Relaxed structures from a DFT study of Y on Pd's site in free-standing monolayer PdSe2 (pentagonal)

They can include metastable forms and reference structures, such as a clean host or a free molecule. Learned potentials proposed many of the starting structures, and made any amorphous part.

A slab (Pd23Se48Y, charge +2, net moment 1 μB), relaxed in r2SCAN+rVV10:
72
Lattice="16.9274 11.692 0 -16.9274 11.692 0 0 0 18" pbc="T T F"
Se -14.227 9.871 7.651
Se -12.424 13.234 7.872
Se 4.438 18.785 8.147
Se -8.425 10.185 8.258
Se 2.763 4.34 8.417
Se -6.831 7.225 8.392
Se -6.856 13.097 8.439
Se -8.451 16.038 8.432
Se 2.771 15.962 8.415
Se 8.475 15.998 8.441
Se -1.214 18.961 8.449
Se 10.067 7.244 8.505
Se 4.422 7.251 8.474
Se -2.832 10.159 8.51
Se 2.795 10.165 8.502
Se 8.451 10.162 8.538
Se -1.225 13.101 8.534
Se 4.414 13.07 8.483
Se 10.078 13.069 8.522
Se -2.828 16.015 8.483
Se -2.808 4.285 8.623
Se -1.228 7.235 8.57
Pd -11.965 9.408 8.646
Se 14.079 10.165 8.59
Se -1.176 1.357 8.729
Pd 5.027 3.644 9.027
Pd -9.094 12.399 9.05
Pd -9.085 6.559 9.073
Pd 2.241 18.226 9.089
Pd 7.843 6.543 9.248
Pd 2.21 6.559 9.247
Pd -6.274 9.466 9.169
Pd -3.453 12.396 9.243
Pd -6.259 15.319 9.23
Pd 5.015 15.313 9.174
Pd -3.448 6.537 9.298
Pd -0.619 9.474 9.289
Pd 5.018 9.47 9.265
Pd 10.665 9.464 9.297
Pd 2.197 12.397 9.264
Pd 7.844 12.396 9.264
Pd -0.612 15.34 9.259
Pd 10.668 15.313 9.268
Pd -3.427 18.242 9.251
Pd -0.608 21.176 9.274
Pd -0.597 3.613 9.39
Se -11.436 11.677 9.412
Pd 13.482 12.387 9.372
Y -14.326 11.922 9.503
Se -9.805 8.821 9.647
Se 1.747 20.59 9.645
Se 5.623 17.579 9.82
Se -9.712 14.609 9.852
Se 0.041 17.593 9.945
Se 1.683 2.921 10.004
Se 5.61 5.818 9.964
Se -5.694 5.87 10
Se -4.079 8.777 9.999
Se 1.611 8.787 10.043
Se 7.229 8.762 10.026
Se -5.685 11.692 9.971
Se -0.017 11.703 10.036
Se 5.624 11.707 10.013
Se -4.043 14.625 9.997
Se 1.606 14.64 10.02
Se 7.228 14.646 9.96
Se -5.644 17.54 10.011
Se -4.072 2.923 10.113
Se 0.015 5.859 10.053
Se 11.25 11.694 10.08
Se -4.053 20.444 10.073
Se 16.791 11.633 10.349

A slab (Pd23Se48Y, charge +1), relaxed in r2SCAN+rVV10:
72
Lattice="16.9274 11.692 0 -16.9274 11.692 0 0 0 18" pbc="T T F"
Se -14.22 9.847 7.649
Se -12.418 13.237 7.871
Se 4.447 18.77 8.19
Se -8.422 10.184 8.31
Se 2.769 4.345 8.415
Se -6.832 7.224 8.451
Se 4.415 7.258 8.487
Se 10.063 7.252 8.545
Se -6.853 13.096 8.508
Se 4.413 13.064 8.532
Se 10.068 13.079 8.549
Se -8.441 16.036 8.46
Se -2.827 16.011 8.546
Se 2.773 15.957 8.477
Se 8.47 15.997 8.495
Se -1.212 18.958 8.493
Se -2.802 4.303 8.633
Se -1.23 7.246 8.579
Se -2.829 10.173 8.564
Se 2.799 10.172 8.552
Se 8.453 10.161 8.558
Se 14.079 10.161 8.608
Se -1.224 13.1 8.605
Se -1.178 1.364 8.72
Pd -11.964 9.4 8.667
Pd 5.028 3.646 9.034
Pd -9.084 6.559 9.134
Pd -9.098 12.4 9.092
Pd 2.245 18.225 9.13
Pd -6.272 9.464 9.222
Pd 5.015 15.31 9.232
Pd -3.443 6.546 9.335
Pd 7.839 6.543 9.269
Pd 2.206 6.557 9.253
Pd -0.62 9.476 9.339
Pd 5.022 9.471 9.296
Pd 10.665 9.471 9.33
Pd -3.45 12.4 9.325
Pd 2.199 12.398 9.326
Pd 7.843 12.394 9.299
Pd -6.258 15.322 9.283
Pd -0.612 15.341 9.328
Pd 10.669 15.315 9.303
Pd -3.425 18.244 9.3
Pd -0.605 21.181 9.293
Pd -0.594 3.619 9.387
Se -11.446 11.677 9.42
Pd 13.484 12.391 9.371
Y -14.338 11.92 9.474
Se -9.814 8.822 9.691
Se 1.749 20.596 9.657
Se -9.719 14.615 9.88
Se 5.625 17.576 9.881
Se 1.683 2.912 9.988
Se 5.605 5.819 9.973
Se -5.68 5.864 10.044
Se -5.68 11.684 10.035
Se 7.225 14.637 10.018
Se -5.643 17.546 10.049
Se 0.049 17.6 9.998
Se -4.062 2.928 10.123
Se 0.014 5.864 10.075
Se -4.076 8.781 10.054
Se 1.606 8.774 10.071
Se 7.23 8.762 10.062
Se -0.008 11.701 10.112
Se 5.63 11.699 10.067
Se 11.257 11.703 10.093
Se -4.049 14.634 10.073
Se 1.603 14.637 10.083
Se -4.054 20.454 10.108
Se 16.795 11.649 10.351

A slab (Pd23Se48Y, net moment 1 μB), relaxed in r2SCAN+rVV10:
72
Lattice="16.9274 11.692 0 -16.9274 11.692 0 0 0 18" pbc="T T F"
Se -12.412 13.113 7.424
Se 8.451 10.158 7.631
Se -8.458 16.007 7.627
Se -6.849 7.24 7.732
Se 4.344 7.196 7.665
Se 10.057 7.236 7.666
Se -8.46 10.17 7.677
Se 2.773 10.151 7.677
Se -6.843 13.078 7.693
Se 4.391 13.101 7.652
Se 10.077 13.106 7.67
Se 8.466 16.023 7.683
Se -2.808 10.143 7.815
Se -1.215 13.079 7.78
Se -2.812 16.015 7.757
Se 2.776 16.043 7.756
Se -1.193 18.959 7.836
Se 4.35 18.98 7.767
Se 2.683 4.17 7.871
Se -1.195 7.193 7.936
Se 14.146 10.173 7.866
Se -2.702 4.28 8.006
Se -14.212 10.305 8.01
Se -1.056 1.402 8.344
Pd 5.005 3.603 8.378
Pd 7.828 6.537 8.385
Pd -9.087 6.559 8.437
Pd 5.001 9.444 8.374
Pd 10.657 9.467 8.426
Pd -9.072 12.404 8.415
Pd 7.848 12.388 8.387
Pd -6.257 15.316 8.44
Pd 5.011 15.324 8.43
Pd -11.939 9.511 8.483
Pd -6.262 9.469 8.493
Pd -3.433 12.386 8.528
Pd 2.204 12.388 8.472
Pd -0.612 15.312 8.545
Pd 10.667 15.321 8.491
Pd -3.438 18.242 8.508
Y 1.89 1.432 8.633
Pd -3.428 6.526 8.639
Pd 2.177 6.502 8.551
Pd -0.598 9.457 8.587
Pd 13.505 12.388 8.628
Pd 2.181 18.257 8.599
Pd -0.633 21.142 8.776
Pd -0.605 3.668 9.132
Se 7.215 8.762 9.132
Se 5.63 11.68 9.12
Se -11.333 11.772 9.093
Se -9.69 14.641 9.138
Se 5.602 5.831 9.158
Se -9.715 8.795 9.171
Se 11.255 11.694 9.193
Se -4.057 14.625 9.25
Se 7.229 14.612 9.162
Se -5.673 17.545 9.203
Se 5.631 17.55 9.196
Se -5.686 5.851 9.291
Se -4.067 8.77 9.311
Se 1.651 8.767 9.271
Se -5.665 11.703 9.251
Se 0.012 11.698 9.296
Se 1.614 14.611 9.272
Se -4.093 20.455 9.269
Se -4.1 2.917 9.379
Se -0.026 17.532 9.35
Se 1.605 20.463 9.468
Se 0.032 5.951 9.583
Se -0.171 23.245 9.944
Se 1.37 3.232 10.576

A slab (Pd23Se48Y, net moment 1 μB), relaxed in r2SCAN+rVV10:
72
Lattice="16.9274 11.692 0 -16.9274 11.692 0 0 0 18" pbc="T T F"
Se -6.874 7.238 7.734
Se -14.239 10.003 7.713
Se -8.499 10.164 7.675
Se -2.845 10.175 7.724
Se -6.905 13.101 7.724
Se -1.232 13.096 7.729
Se -12.639 13.152 7.684
Se -2.78 4.33 7.834
Se -1.224 7.256 7.795
Se 10.052 7.256 7.82
Se 2.817 10.154 7.775
Se 8.475 10.159 7.826
Se 4.43 13.067 7.775
Se 10.098 13.08 7.825
Se -8.498 16.029 7.767
Se -2.821 16.034 7.759
Se 2.813 15.966 7.762
Se 8.468 15.995 7.785
Se 4.398 18.866 7.755
Se -1.142 1.48 7.899
Se 4.376 7.214 7.859
Se -1.172 18.967 7.879
Se 14.218 10.171 8.01
Se 2.676 4.276 8.069
Pd -11.948 9.436 8.406
Pd -9.139 12.39 8.425
Pd -9.086 6.543 8.497
Pd -3.446 6.565 8.531
Pd -6.288 9.48 8.471
Pd -0.635 9.498 8.518
Pd -3.456 12.403 8.474
Pd 2.204 12.383 8.523
Y -15.464 12.488 8.505
Pd -6.279 15.321 8.504
Pd -0.62 15.308 8.529
Pd 5.036 15.29 8.535
Pd 4.971 3.628 8.58
Pd 7.832 6.549 8.576
Pd 5.026 9.456 8.56
Pd 10.696 9.475 8.586
Pd 7.871 12.387 8.569
Pd 10.687 15.322 8.554
Pd -3.418 18.245 8.566
Pd 2.206 18.172 8.587
Pd 2.159 6.587 8.658
Pd 13.563 12.404 8.658
Pd -0.618 3.719 8.775
Pd -0.575 21.101 8.922
Se -11.396 11.694 9.111
Se -9.736 8.79 9.184
Se -4.073 8.802 9.244
Se -5.681 11.708 9.225
Se -9.724 14.599 9.236
Se -4.059 14.625 9.243
Se -4.026 2.962 9.343
Se -5.661 5.874 9.28
Se 1.579 8.836 9.33
Se 7.24 8.777 9.34
Se -0.031 11.722 9.265
Se 5.643 11.689 9.299
Se 11.335 11.705 9.341
Se 1.597 14.6 9.288
Se 7.252 14.617 9.311
Se -5.643 17.533 9.292
Se 5.642 17.526 9.283
Se 5.619 5.84 9.364
Se -0.005 17.504 9.358
Se -4.047 20.447 9.387
Se 1.7 20.381 9.441
Se -0.083 5.984 9.455
Se 1.55 3.214 9.905
Se -0.178 23.058 10.325

A slab (Pd23Se48Y, net moment 1 μB), relaxed in r2SCAN+rVV10:
72
Lattice="16.9274 11.692 0 -16.9274 11.692 0 0 0 18" pbc="T T F"
Se 2.667 21.501 7.566
Se -12.332 13.292 7.989
Se 4.437 18.748 8.36
Se 2.774 4.378 8.515
Se -8.435 10.168 8.48
Se -6.85 7.221 8.629
Se -6.869 13.107 8.642
Se -8.44 16.059 8.626
Se -1.223 18.946 8.608
Se 4.427 7.28 8.685
Se 10.063 7.264 8.732
Se -2.822 10.163 8.726
Se 2.796 15.943 8.669
Se -2.826 16.01 8.692
Se 8.466 15.988 8.708
Se -2.81 4.303 8.807
Se -1.226 7.243 8.759
Pd -11.97 9.403 8.841
Se 2.804 10.176 8.776
Se 8.449 10.17 8.784
Se 14.062 10.171 8.755
Se -1.215 13.097 8.763
Se 4.418 13.057 8.769
Se 10.06 13.079 8.773
Se -1.192 1.356 8.854
Pd 5.026 3.692 9.165
Pd -9.121 12.396 9.219
Pd -9.092 6.559 9.338
Pd 2.233 18.211 9.258
Pd 2.213 6.562 9.419
Pd -6.272 9.465 9.371
Y -14.322 11.866 9.37
Pd -6.26 15.327 9.436
Pd -3.427 18.244 9.444
Pd -0.603 21.179 9.369
Pd -0.587 3.606 9.509
Pd -3.44 6.546 9.511
Pd 7.844 6.558 9.462
Pd -0.618 9.473 9.522
Pd 5.025 9.479 9.524
Pd 10.668 9.474 9.53
Pd -3.447 12.396 9.462
Pd 2.194 12.397 9.54
Pd 7.843 12.398 9.538
Pd 13.483 12.392 9.55
Pd -0.615 15.344 9.484
Pd 5.028 15.301 9.457
Pd 10.672 15.315 9.506
Se -11.498 11.691 9.64
Se 1.762 20.603 9.636
Se -9.812 8.823 9.88
Se 1.697 2.872 10.024
Se -9.741 14.619 10.005
Se 0.032 17.612 10.141
Se 5.607 17.578 10.075
Se 0.03 5.836 10.225
Se 5.609 5.83 10.166
Se -5.68 5.873 10.221
Se -4.077 8.785 10.219
Se -5.685 11.693 10.156
Se -4.052 14.626 10.209
Se -5.637 17.544 10.216
Se -4.052 2.93 10.313
Se 1.599 8.766 10.276
Se 7.233 8.762 10.281
Se -0.021 11.702 10.292
Se 5.631 11.7 10.311
Se 11.268 11.701 10.302
Se 1.59 14.643 10.271
Se 7.235 14.643 10.251
Se -4.041 20.451 10.266
Se -0.086 23.322 10.434

A slab (Pd23Se48Y, charge +1), relaxed in HSE06:
72
Lattice="17.0428 11.6918 0 -17.0428 11.6918 0 0 0 17" pbc="T T F"
Se -14.295 9.85 7.194
Se -12.51 13.227 7.394
Se 4.468 18.772 7.731
Se -8.48 10.18 7.843
Se 2.806 4.344 7.93
Se -6.89 7.216 7.979
Se 4.436 7.255 8.005
Se -6.915 13.088 8.018
Se 4.439 13.063 8.047
Se -8.486 16.038 7.972
Se 2.807 15.962 7.993
Se 8.538 15.991 8.036
Se -1.237 18.951 8.015
Se -1.254 7.237 8.084
Se 10.123 7.253 8.076
Se -2.843 10.166 8.062
Se 2.832 10.168 8.056
Se 8.524 10.159 8.097
Se -1.245 13.095 8.092
Se 10.13 13.074 8.106
Se -2.843 16.008 8.05
Se -1.218 1.365 8.246
Se -2.822 4.295 8.169
Pd -12.039 9.397 8.186
Se 14.174 10.156 8.156
Pd 5.069 3.648 8.53
Pd -9.144 6.556 8.65
Pd -9.159 12.401 8.602
Pd 2.257 18.225 8.639
Pd 2.22 6.559 8.743
Pd -6.315 9.462 8.718
Pd 5.05 15.309 8.735
Pd -3.468 6.545 8.835
Pd 7.893 6.545 8.77
Pd -0.627 9.473 8.811
Pd 5.056 9.471 8.791
Pd -3.473 12.398 8.8
Pd 2.214 12.397 8.803
Pd 7.896 12.393 8.817
Pd -6.3 15.319 8.771
Pd -0.62 15.336 8.803
Pd 10.741 15.315 8.831
Pd -3.454 18.238 8.8
Pd -0.619 21.175 8.799
Pd -0.602 3.619 8.888
Pd 10.737 9.469 8.857
Se -11.512 11.682 8.915
Pd 13.569 12.389 8.907
Y -14.411 11.931 9.008
Se -9.883 8.821 9.19
Se 1.739 20.594 9.152
Se 5.653 5.823 9.449
Se -9.784 14.627 9.354
Se 5.676 17.573 9.374
Se 1.682 2.92 9.458
Se -5.708 5.872 9.536
Se 0.019 5.87 9.541
Se -4.11 8.788 9.519
Se 1.603 8.779 9.53
Se 7.267 8.764 9.547
Se -5.706 11.687 9.499
Se 5.672 11.701 9.545
Se -4.085 14.632 9.532
Se 1.598 14.635 9.538
Se 7.262 14.638 9.511
Se -5.675 17.541 9.528
Se 0.051 17.591 9.47
Se -4.099 2.934 9.632
Se -0.002 11.704 9.556
Se 11.339 11.702 9.612
Se -4.095 20.445 9.608
Se 16.932 11.648 9.806

A slab (Pd23Se48Y, net moment 1 μB), relaxed in HSE06:
72
Lattice="17.0428 11.6918 0 -17.0428 11.6918 0 0 0 17" pbc="T T F"
Se -12.507 13.122 6.962
Se -8.503 16.013 7.141
Se -6.909 7.238 7.218
Se 4.371 7.196 7.206
Se 10.119 7.238 7.187
Se 2.808 10.146 7.206
Se -8.51 10.168 7.165
Se 8.516 10.154 7.159
Se -6.896 13.082 7.181
Se 4.416 13.098 7.179
Se 10.134 13.101 7.184
Se 8.528 16.018 7.187
Se -2.818 10.143 7.299
Se -1.23 13.08 7.274
Se -2.822 16.018 7.262
Se 2.811 16.042 7.272
Se 4.376 18.977 7.289
Se 2.729 4.165 7.412
Se -1.214 7.193 7.431
Se 14.241 10.168 7.396
Se -1.214 18.962 7.353
Se -2.725 4.281 7.494
Se -14.29 10.301 7.533
Se -1.084 1.401 7.859
Pd 5.058 3.61 7.885
Pd 7.888 6.542 7.892
Pd -9.149 6.56 7.915
Pd 5.038 9.447 7.89
Pd 10.729 9.469 7.93
Pd -9.126 12.405 7.888
Pd 7.902 12.39 7.887
Pd -6.296 15.318 7.919
Pd 5.048 15.327 7.929
Pd -12.015 9.513 7.98
Pd -6.304 9.471 7.953
Pd -3.455 12.387 7.993
Pd 2.22 12.388 7.966
Pd -0.616 15.314 8.026
Pd 10.736 15.323 7.97
Pd -3.461 18.244 8.003
Y 1.891 1.428 8.116
Pd -3.456 6.53 8.101
Pd 2.192 6.502 8.058
Pd -0.606 9.458 8.06
Pd 13.592 12.392 8.12
Pd 2.198 18.258 8.094
Pd -0.641 21.144 8.278
Pd -0.626 3.677 8.62
Se -9.779 8.8 8.627
Se 7.26 8.768 8.622
Se 5.681 11.688 8.606
Se -11.384 11.773 8.568
Se -9.747 14.64 8.608
Se 7.273 14.62 8.633
Se 5.662 5.838 8.653
Se -5.717 5.86 8.737
Se -4.104 8.778 8.75
Se 1.639 8.77 8.745
Se -5.691 11.707 8.69
Se 0.016 11.703 8.75
Se 11.34 11.704 8.671
Se -4.091 14.626 8.703
Se 1.611 14.615 8.737
Se -5.7 17.546 8.674
Se 5.684 17.556 8.671
Se -4.138 2.928 8.835
Se -0.015 17.535 8.815
Se -4.134 20.455 8.755
Se 1.605 20.466 8.944
Se 0.026 5.956 9.047
Se -0.159 23.253 9.421
Se 1.354 3.24 10.038

A slab (Pd23Se48Y, net moment 1 μB), relaxed in HSE06:
72
Lattice="17.0428 11.6918 0 -17.0428 11.6918 0 0 0 17" pbc="T T F"
Se -6.933 7.23 7.208
Se -8.558 10.161 7.157
Se -2.855 10.167 7.182
Se 2.849 10.15 7.245
Se -12.728 13.145 7.22
Se -6.967 13.099 7.189
Se -1.254 13.093 7.183
Se -2.837 16.036 7.236
Se 2.843 15.968 7.244
Se -1.245 7.245 7.284
Se 4.403 7.213 7.343
Se 10.111 7.255 7.314
Se -14.326 10 7.268
Se 8.541 10.155 7.319
Se 4.452 13.067 7.252
Se 10.159 13.073 7.326
Se -8.551 16.029 7.253
Se 8.532 15.99 7.267
Se 4.415 18.872 7.272
Se -2.788 4.316 7.357
Se -1.2 18.966 7.39
Se -1.148 1.463 7.506
Se 2.712 4.274 7.579
Se 14.315 10.164 7.561
Pd -12.028 9.438 7.913
Pd -6.334 9.479 7.91
Pd -9.197 12.391 7.896
Pd -3.482 12.4 7.905
Pd -9.149 6.54 7.958
Pd -3.473 6.562 7.997
Pd 7.887 6.552 8.046
Pd -0.642 9.497 7.96
Pd 5.06 9.459 8.021
Pd 2.218 12.382 7.963
Pd 7.922 12.386 8.036
Y -15.561 12.487 8.022
Pd -6.325 15.319 7.954
Pd -0.63 15.304 7.974
Pd 5.069 15.291 7.997
Pd 10.754 15.322 8.026
Pd -3.449 18.242 8.046
Pd 5.012 3.629 8.066
Pd 2.179 6.59 8.126
Pd 10.762 9.472 8.073
Pd 2.218 18.167 8.072
Pd 13.642 12.401 8.175
Pd -0.624 3.727 8.299
Pd -0.587 21.084 8.448
Se -9.8 8.789 8.636
Se -11.445 11.697 8.596
Se -5.708 11.71 8.638
Se -5.697 5.881 8.719
Se -4.113 8.808 8.663
Se -0.024 11.725 8.676
Se 5.687 11.694 8.737
Se -9.789 14.606 8.688
Se -4.098 14.621 8.663
Se 1.592 14.597 8.71
Se -5.68 17.527 8.738
Se 5.695 17.523 8.734
Se -4.079 2.966 8.818
Se 5.669 5.851 8.812
Se 1.578 8.844 8.754
Se 7.277 8.782 8.787
Se 11.404 11.706 8.815
Se 7.29 14.62 8.75
Se -0.002 17.492 8.805
Se -0.064 6.001 8.912
Se -4.098 20.438 8.87
Se 1.689 20.362 8.94
Se 1.556 3.233 9.385
Se -0.132 23.037 9.843

A slab (Pd23Se48Y, charge -1), relaxed in r2SCAN+rVV10:
72
Lattice="16.9274 11.692 0 -16.9274 11.692 0 0 0 18" pbc="T T F"
Se -1.184 1.486 7.399
Se -2.793 4.343 7.408
Se -6.893 7.253 7.38
Se -8.528 10.187 7.411
Se -2.831 10.199 7.398
Se -1.193 7.267 7.469
Se -6.937 13.136 7.519
Se -1.222 13.123 7.489
Se 2.815 15.943 7.523
Se 8.46 15.977 7.482
Se 4.377 18.871 7.518
Se -14.278 9.97 7.579
Se 2.834 10.127 7.594
Se 4.44 13.043 7.57
Se 10.122 13.041 7.629
Se -2.798 16.079 7.616
Se 8.505 10.142 7.721
Se -12.774 13.132 7.732
Se -8.517 16.037 7.683
Se 4.381 7.195 7.761
Se 10.062 7.263 7.751
Se -1.145 19.006 7.847
Se 2.662 4.258 7.975
Se 14.361 10.205 8.032
Pd -3.437 6.577 8.134
Pd -6.297 9.488 8.14
Pd -9.084 6.535 8.182
Pd -11.957 9.428 8.207
Pd -0.641 9.504 8.234
Pd -9.162 12.388 8.237
Pd -3.452 12.411 8.194
Pd 10.692 15.322 8.231
Pd 2.209 12.364 8.306
Pd 5.045 15.277 8.286
Pd -0.67 3.71 8.408
Pd 5.032 9.448 8.428
Pd 7.889 12.383 8.392
Pd -6.28 15.327 8.355
Pd -0.603 15.31 8.35
Pd 2.223 18.143 8.414
Pd 4.941 3.609 8.532
Pd 2.141 6.571 8.506
Pd 7.834 6.55 8.502
Pd 10.734 9.487 8.491
Y -15.719 12.316 8.539
Pd 13.605 12.435 8.457
Pd -3.394 18.265 8.484
Se -5.643 5.884 8.891
Se -9.725 8.771 8.913
Se -4.073 8.801 8.881
Se -5.672 11.694 8.937
Se -3.995 3.023 8.989
Se -11.391 11.655 8.986
Se -0.04 11.717 9.014
Se -4.049 14.608 9.033
Se 5.659 17.519 9.004
Pd -0.485 21.083 9.003
Se 1.537 8.828 9.117
Se 5.654 11.695 9.121
Se -9.742 14.567 9.125
Se 1.62 14.582 9.066
Se 7.27 14.633 9.058
Se -0.141 5.954 9.162
Se 7.239 8.784 9.237
Se 11.387 11.738 9.194
Se -5.621 17.522 9.189
Se 0.033 17.474 9.243
Se 5.618 5.831 9.276
Se -4.013 20.472 9.314
Se 1.792 20.327 9.364
Se 1.384 3.175 9.696
Se 0.113 22.86 10.62

A slab (Pd23Se48Y, charge -1), relaxed in r2SCAN+rVV10:
72
Lattice="16.9274 11.692 0 -16.9274 11.692 0 0 0 18" pbc="T T F"
Se -12.445 13.091 7.307
Se 2.725 4.176 7.366
Se 4.337 7.207 7.356
Se 10.073 7.231 7.435
Se 8.458 10.162 7.382
Se 10.076 13.103 7.432
Se -8.452 15.989 7.418
Se 2.74 10.148 7.495
Se -8.458 10.176 7.533
Se -6.835 13.071 7.529
Se 4.371 13.115 7.457
Se 8.456 16.039 7.467
Se -6.851 7.249 7.551
Se -2.796 16.008 7.618
Se 2.76 16.07 7.627
Se -2.698 4.298 7.74
Se -2.777 10.125 7.709
Se 14.163 10.171 7.676
Se -1.197 13.065 7.67
Se -1.187 18.955 7.702
Se 4.322 19.031 7.664
Se -1.142 7.161 7.86
Se -14.203 10.4 8.038
Se -1.064 1.374 8.12
Pd 5.003 3.607 8.124
Pd 7.831 6.533 8.12
Pd 4.988 9.444 8.114
Pd 7.845 12.389 8.145
Pd 10.655 9.466 8.199
Pd 5.003 15.335 8.244
Pd 2.204 6.446 8.274
Pd -9.09 6.566 8.258
Pd -6.254 9.464 8.334
Pd -9.067 12.413 8.262
Pd 2.208 12.386 8.319
Pd -6.254 15.312 8.257
Pd 10.66 15.318 8.251
Pd -3.438 18.238 8.341
Pd -11.94 9.539 8.411
Pd -3.421 12.374 8.393
Pd 13.498 12.387 8.409
Pd -0.604 15.306 8.425
Pd -3.407 6.516 8.475
Pd -0.571 9.433 8.484
Pd 2.17 18.281 8.497
Pd -0.636 21.15 8.633
Y 1.922 1.702 8.672
Pd -0.653 3.629 8.933
Se 5.587 5.849 8.859
Se 7.202 8.752 8.854
Se 5.632 11.672 8.883
Se 7.229 14.608 8.934
Se -9.707 14.66 8.948
Se -9.701 8.794 9.031
Se 11.244 11.696 8.967
Se -11.314 11.802 8.985
Se -5.685 17.549 9.003
Se 5.634 17.554 9.025
Se -4.094 2.928 9.115
Se -5.678 5.83 9.076
Se 1.684 8.703 9.089
Se -5.658 11.696 9.091
Se -4.063 14.619 9.091
Se 1.625 14.609 9.139
Se -4.102 20.461 9.067
Se -4.065 8.749 9.172
Se 0.04 11.68 9.18
Se -0.036 17.533 9.231
Se 1.582 20.482 9.392
Se 0.169 5.814 9.463
Se 16.728 11.582 9.767
Se 1.057 3.232 10.693

A slab (Pd23Se48Y, charge -1, net moment 2 μB), relaxed in r2SCAN+rVV10:
72
Lattice="16.9274 11.692 0 -16.9274 11.692 0 0 0 18" pbc="T T F"
Se -12.568 13.103 7.545
Se -6.87 7.233 7.593
Se 4.347 7.168 7.643
Se 10.066 7.226 7.613
Se 2.788 10.128 7.617
Se 8.479 10.139 7.587
Se -8.491 10.154 7.583
Se -6.873 13.076 7.603
Se 4.405 13.074 7.605
Se 10.104 13.066 7.581
Se -8.474 15.992 7.591
Se 8.463 15.999 7.583
Se -2.735 4.327 7.665
Se -2.815 10.146 7.663
Se -1.208 13.063 7.674
Se -2.794 15.999 7.681
Se 2.789 16.007 7.715
Se -1.063 1.494 7.799
Se -1.181 7.211 7.756
Se 14.265 10.156 7.815
Se -1.152 18.919 7.798
Se 4.333 18.953 7.77
Se 2.661 4.145 7.908
Se -14.247 10.212 8.063
Pd -9.085 6.535 8.349
Pd 7.837 6.523 8.349
Pd 5.012 9.422 8.333
Pd -9.099 12.384 8.338
Pd 7.876 12.367 8.329
Pd 10.686 15.3 8.33
Pd 4.981 3.593 8.408
Pd -3.428 6.538 8.416
Pd -6.274 9.459 8.359
Pd 10.701 9.457 8.351
Pd -3.436 12.374 8.402
Pd 2.212 12.361 8.408
Pd -6.261 15.303 8.367
Pd 5.027 15.293 8.381
Pd -3.414 18.221 8.429
Pd 2.164 6.489 8.5
Pd -11.948 9.478 8.484
Pd -0.61 9.458 8.453
Pd 13.601 12.385 8.462
Pd -0.604 15.277 8.481
Pd 2.182 18.2 8.613
Y 1.598 1.259 8.68
Pd -0.667 3.704 8.802
Pd -0.598 21.065 8.835
Se -4.026 2.944 9.121
Se -5.656 5.831 9.104
Se 5.615 5.821 9.141
Se 7.23 8.748 9.088
Se -9.701 8.769 9.103
Se -11.341 11.741 9.085
Se -5.667 11.684 9.122
Se 5.655 11.658 9.066
Se 11.354 11.688 9.087
Se -9.7 14.608 9.099
Se 7.258 14.593 9.09
Se -5.652 17.528 9.129
Se -4.07 8.763 9.151
Se 1.617 8.755 9.185
Se 0.003 11.681 9.199
Se -4.057 14.603 9.153
Se 1.618 14.572 9.217
Se 5.653 17.514 9.153
Se -4.045 20.448 9.173
Se -0.036 17.476 9.333
Se -0.026 5.933 9.438
Se 1.623 20.374 9.551
Se -0.218 23.096 10.112
Se 1.141 3.238 10.455

A slab (Pd23Se48Y, charge -1), relaxed in HSE06:
72
Lattice="17.0428 11.6918 0 -17.0428 11.6918 0 0 0 17" pbc="T T F"
Se -2.806 4.331 6.909
Se -6.952 7.248 6.878
Se -1.223 7.259 6.926
Se -8.584 10.18 6.922
Se -2.854 10.195 6.86
Se -1.252 13.117 6.933
Se -1.192 1.476 6.963
Se 2.868 10.129 7.003
Se 4.464 13.05 7.006
Se -6.996 13.126 7.006
Se 2.849 15.952 6.988
Se 8.529 15.978 6.965
Se 4.395 18.882 7.049
Se -14.363 9.965 7.147
Se 10.189 13.038 7.113
Se -2.82 16.074 7.097
Se 4.413 7.194 7.182
Se 10.127 7.257 7.221
Se 8.579 10.139 7.173
Se -12.853 13.121 7.248
Se -8.565 16.027 7.16
Se -1.176 18.997 7.348
Se 2.702 4.253 7.433
Pd -3.464 6.573 7.593
Pd -6.341 9.486 7.61
Pd -0.648 9.503 7.644
Se 14.458 10.195 7.564
Pd -3.479 12.408 7.64
Pd -9.147 6.533 7.661
Pd -12.037 9.432 7.732
Pd -9.22 12.389 7.724
Pd 2.226 12.364 7.705
Pd 5.078 15.279 7.729
Pd 10.763 15.321 7.7
Pd 5.068 9.45 7.826
Pd 7.942 12.38 7.823
Pd -6.324 15.322 7.815
Pd -0.614 15.301 7.784
Pd -0.67 3.722 7.89
Pd 2.168 6.575 7.91
Pd 7.89 6.553 7.936
Pd 10.803 9.483 7.95
Pd 2.233 18.135 7.896
Pd 4.982 3.611 7.987
Pd 13.69 12.432 7.952
Pd -3.427 18.26 7.958
Y -15.826 12.312 8.083
Se -5.672 5.885 8.34
Se -4.108 8.804 8.312
Se -4.041 3.023 8.448
Se -9.793 8.767 8.39
Se -5.699 11.696 8.378
Se -0.024 11.716 8.396
Se 1.547 8.836 8.482
Se -11.446 11.667 8.479
Se 5.697 11.695 8.509
Se -4.087 14.607 8.469
Se 1.618 14.574 8.462
Se 7.306 14.627 8.48
Se 5.71 17.51 8.46
Pd -0.493 21.055 8.522
Se -0.109 5.978 8.577
Se 7.275 8.792 8.634
Se 11.455 11.734 8.647
Se -9.811 14.581 8.575
Se -5.663 17.521 8.629
Se 5.663 5.849 8.677
Se 0.031 17.455 8.678
Se -4.061 20.467 8.778
Se 1.778 20.3 8.869
Se 1.405 3.219 9.14
Se 0.154 22.809 10.14
